Relaxed crystal structures

Li3Ni4SbO8 (P-1), relaxed in r2SCAN+U:
{"group": "P-1", "cell": {"a": 5.093, "b": 5.173, "c": 5.888, "alpha": 90.53, "beta": 106.24, "gamma": 98.05}, "sites": [["Sb", "1a", 0, 0, 0], ["Li", "1b", 0, 0, 0.5], ["Li", "2i", 0.5111, 0.7464, 0.1391], ["Ni", "2i", -0.0033, 0.5002, 0.2597], ["Ni", "2i", 0.5052, 0.2537, 0.3799], ["O", "2i", 0.233, 0.3503, 0.059], ["O", "2i", 0.7661, 0.1294, 0.1812], ["O", "2i", 0.2432, 0.8832, 0.3001], ["O", "2i", 0.7413, 0.6078, 0.4407]]}

Zn4Ni5Te3O18 (P3), relaxed in r2SCAN+U:
{"group": "P3", "cell": {"a": 5.15, "c": 13.814}, "sites": [["Te", "1a", 0, 0, 0.163], ["Te", "1c", "2/3", "1/3", 0.4963], ["Te", "1b", "1/3", "2/3", 0.831], ["Zn", "1a", 0, 0, 0.3724], ["Zn", "1c", "2/3", "1/3", 0.7104], ["Zn", "1b", "1/3", "2/3", 0.0405], ["Zn", "1a", 0, 0, 0.6433], ["Ni", "1c", "2/3", "1/3", 0.9839], ["Ni", "1b", "1/3", "2/3", 0.3166], ["Ni", "1a", 0, 0, 0.8533], ["Ni", "1c", "2/3", "1/3", 0.1873], ["Ni", "1b", "1/3", "2/3", 0.5193], ["O", "3d", 0.2937, -0.0052, 0.2503], ["O", "3d", 0.9621, 0.3331, 0.5833], ["O", "3d", 0.6281, 0.6625, 0.9179], ["O", "3d", 0.6687, 0.9683, 0.7576], ["O", "3d", 0.3372, 0.3025, 0.0904], ["O", "3d", 1.0029, 0.6362, 0.4231]]}

NiFe2O4 (Imma), relaxed in r2SCANh:
{"group": "Imma", "cell": {"a": 5.893, "b": 5.878, "c": 8.277}, "sites": [["Ni", "4a", 0, 0, 0], ["Fe", "4c", 0.25, 0.25, 0.25], ["Fe", "4e", 0, 0.25, 0.6215], ["O", "8h", 0, 0.0143, 0.2483], ["O", "8i", 0.2412, 0.25, 0.0092]]}
